Relaxed structures: TlSnCl3

In TlSnCl3, one Sn atom in 6 was replaced by Ga or In. All runs used one cell of 30 atoms, in which the atoms and the lattice relaxed.

Ga substituting for Sn in TlSnCl3 (R-3), 1 in 6, spin-polarized, relaxed in rVV10:
30
Lattice="-3.863 6.691 0 7.7261 0 0 0 0 -18.8751" pbc="T T T"
Sn 0 4.461 -18.64
Cl 2.743 0.351 -17.449
Cl 6.051 2.2 -17.449
Cl 2.795 4.14 -17.449
Tl 0 0 -15.878
Tl 3.863 2.23 -15.083
Cl 5.566 0.252 -13.442
Cl 1.298 1.745 -13.442
Cl 4.725 4.694 -13.442
Sn 0 4.461 -12.424
Sn 0 0 -11.71
Tl 3.863 2.23 -10.915
Cl -0.796 2.638 -10.655
Cl 1.976 4.683 -10.655
Cl -1.181 6.061 -10.655
Cl 5.284 0.653 -8.239
Cl 1.786 1.788 -8.239
Cl 4.519 4.25 -8.239
Tl 0 4.461 -8.031
Ga 0 0 -6.797
Sn 3.863 2.23 -6.636
Cl -0.801 1.953 -5.434
Cl 2.572 5.021 -5.434
Cl -1.772 6.408 -5.434
Tl 0 4.461 -3.825
Tl 0 0 -2.902
Cl 1.088 2.592 -1.464
Cl -2.162 4.453 -1.464
Cl 1.074 6.337 -1.464
Sn 3.863 2.23 -0.238

In substituting for Sn in TlSnCl3 (R-3), 1 in 6, spin-polarized, relaxed in rVV10:
30
Lattice="-3.9243 6.797 0 7.8485 0 0 0 0 -17.7027" pbc="T T T"
Sn 0 4.531 -17.667
Cl 2.59 0.507 -16.755
Cl 6.114 1.99 -16.755
Cl 3.068 4.3 -16.755
Tl 0 0 -15.069
Tl 3.924 2.266 -14.398
Cl 5.669 0.296 -12.69
Cl 1.346 1.739 -12.69
Cl 4.757 4.761 -12.69
Sn 0 4.531 -11.836
Sn 0 0 -11.006
Tl 3.924 2.266 -10.095
Cl -0.853 2.72 -10.086
Cl 1.996 4.698 -10.086
Cl -1.142 6.176 -10.086
Tl 0 4.531 -7.669
Cl 5.399 0.587 -7.536
Cl 1.733 1.828 -7.536
Cl 4.64 4.382 -7.536
In 0 0 -6.006
Sn 3.924 2.266 -5.84
Cl 2.155 0.359 -4.324
Cl 6.46 1.687 -4.324
Cl 3.158 4.751 -4.324
Tl 0 4.531 -4.129
Tl 0 0 -1.807
Cl 1.171 2.891 -1.707
Cl -2.006 4.337 -1.707
Cl 0.835 6.366 -1.707
Sn 3.924 2.266 -0.722
